Relaxed crystal structures

LiZn2Al (P-3m1), relaxed in r2SCAN:
{"group": "P-3m1", "cell": {"a": 2.796, "c": 8.794}, "sites": [["Li", "1a", 0, 0, 0], ["Al", "1b", 0, 0, 0.5], ["Zn", "2d", "1/3", "2/3", 0.248]]}

NaZn4Al (P-6m2), relaxed in r2SCAN:
{"group": "P-6m2", "cell": {"a": 5.31, "c": 4.207}, "sites": [["Na", "1a", 0, 0, 0], ["Al", "1c", "1/3", "2/3", 0], ["Zn", "1e", "2/3", "1/3", 0], ["Zn", "3k", 0.5013, 0.4987, 0.5]]}

LaCuZn4 (P-6m2), relaxed in r2SCAN:
{"group": "P-6m2", "cell": {"a": 5.338, "c": 4.215}, "sites": [["La", "1a", 0, 0, 0], ["Cu", "1c", "1/3", "2/3", 0], ["Zn", "1e", "2/3", "1/3", 0], ["Zn", "3k", 0.4975, 0.5025, 0.5]]}

CdZn (R-3m), relaxed in PBEsol:
{"group": "R-3m", "cell": {"a": 3.044, "c": 13.389}, "sites": [["Zn", "3a", 0, 0, 0], ["Cd", "3b", 0, 0, 0.5]]}

CaHg2Zn3 (P6/mmm), relaxed in PBEsol:
{"group": "P6/mmm", "cell": {"a": 5.504, "c": 4.485}, "sites": [["Ca", "1a", 0, 0, 0], ["Hg", "2c", "1/3", "2/3", 0], ["Zn", "3g", 0.5, 0, 0.5]]}

CaHg2Cd3 (P6/mmm), relaxed in r2SCAN:
{"group": "P6/mmm", "cell": {"a": 5.918, "c": 4.831}, "sites": [["Ca", "1a", 0, 0, 0], ["Hg", "2c", "1/3", "2/3", 0], ["Cd", "3g", 0.5, 0, 0.5]]}

CaZn3 (P63/mmc), relaxed in r2SCAN:
{"group": "P6_3/mmc", "cell": {"a": 6.519, "c": 4.306}, "sites": [["Ca", "2c", "1/3", "2/3", 0.25], ["Zn", "6h", 0.863, 0.726, 0.25]]}

CaCuZn3Al (P-6m2), relaxed in PBEsol:
{"group": "P-6m2", "cell": {"a": 5.281, "c": 4.112}, "sites": [["Ca", "1a", 0, 0, 0], ["Cu", "1c", "1/3", "2/3", 0], ["Al", "1e", "2/3", "1/3", 0], ["Zn", "3k", 0.4964, 0.5036, 0.5]]}

CdZn5 (P-6m2), relaxed in PBEsol:
{"group": "P-6m2", "cell": {"a": 2.757, "c": 13.995}, "sites": [["Cd", "1a", 0, 0, 0], ["Zn", "2h", "1/3", "2/3", 0.1891], ["Zn", "2g", 0, 0, 0.3452], ["Zn", "1d", "1/3", "2/3", 0.5]]}

YbZn5 (P6/mmm), relaxed in PBEsol:
{"group": "P6/mmm", "cell": {"a": 5.218, "c": 4.156}, "sites": [["Yb", "1a", 0, 0, 0], ["Zn", "2c", "1/3", "2/3", 0], ["Zn", "3g", 0.5, 0, 0.5]]}
